Relaxed surfaces of Nb3MnSe6 (P6322)

Miller indices refer to the conventional cell with roughly a = 6.0 Å, c = 13.3 Å. A slab's termination, or an adsorbate's site, needn't be the most stable one. Unless it was free, the lattice is the bulk crystal's, which may come from another functional.

A (0001) slab (4 Mn, 12 Nb and 24 Se atoms, net moment 17.4 μB), relaxed in r2SCAN+rVV10:
40
Lattice="6.0515 0 0 0 10.4815 0 0 0 27.7831" pbc="T T F"
Mn 6.007 6.987 7.747
Se 2.08 6.992 8.946
Se 2.02 0.015 8.98
Se 5.051 1.752 9.01
Se 2.008 3.474 8.98
Se 5.006 5.153 8.987
Se 5 8.819 8.987
Nb 3.011 1.748 10.647
Nb 2.973 5.222 10.641
Nb 0.007 6.988 10.649
Nb 0.048 0.029 10.651
Nb 0.045 3.464 10.667
Nb 2.974 8.753 10.659
Se 2.004 0.044 12.333
Se 5.02 1.707 12.313
Se 2.07 3.49 12.334
Se 5.007 5.265 12.271
Se 1.987 6.951 12.3
Se 5.07 8.746 12.271
Mn 6.026 3.494 13.885
Mn 3.052 8.735 13.898
Se 0.956 8.731 15.45
Se 4.071 0.025 15.512
Se 1.038 1.71 15.483
Se 4.007 3.505 15.513
Se 1.022 5.285 15.45
Se 4.057 6.948 15.47
Nb 3.019 1.747 17.134
Nb 0.051 3.512 17.124
Nb 2.978 5.27 17.132
Nb 0.014 6.989 17.136
Nb 2.981 8.705 17.116
Nb 0.053 10.463 17.142
Se 0.946 1.751 18.837
Se 4.077 3.578 18.796
Se 1.006 5.256 18.803
Se 4.026 6.993 18.773
Se 1.018 8.714 18.803
Se 4.071 10.394 18.796
Mn 3.07 1.746 20.036

A (0001) slab (2 Mn, 6 Nb and 12 Se atoms, net moment 8.5 μB), relaxed in r2SCAN+rVV10 with the first 10 atoms held:
20
Lattice="6.0515 0 0 -3.0257 5.2407 0 0 0 26.1872" pbc="T T F"
Nb 0 0 10.641
Nb 3.026 1.747 10.625
Nb 0 3.494 10.656
Se 1.998 0.041 12.296
Se 5.017 1.71 12.296
Se 2.062 3.49 12.296
Mn 0 3.494 13.892
Se 4.054 0.041 15.488
Se 1.034 1.71 15.488
Se 3.989 3.49 15.488
Mn 3.026 1.747 7.658
Se -0.944 1.751 8.965
Se 1.981 3.548 8.965
Se -1.037 5.183 8.965
Nb 0 3.494 17.142
Nb 0 0 17.157
Nb 3.026 1.747 17.161
Se 1.004 1.753 18.805
Se -2.009 3.495 18.805
Se 1.005 5.234 18.805
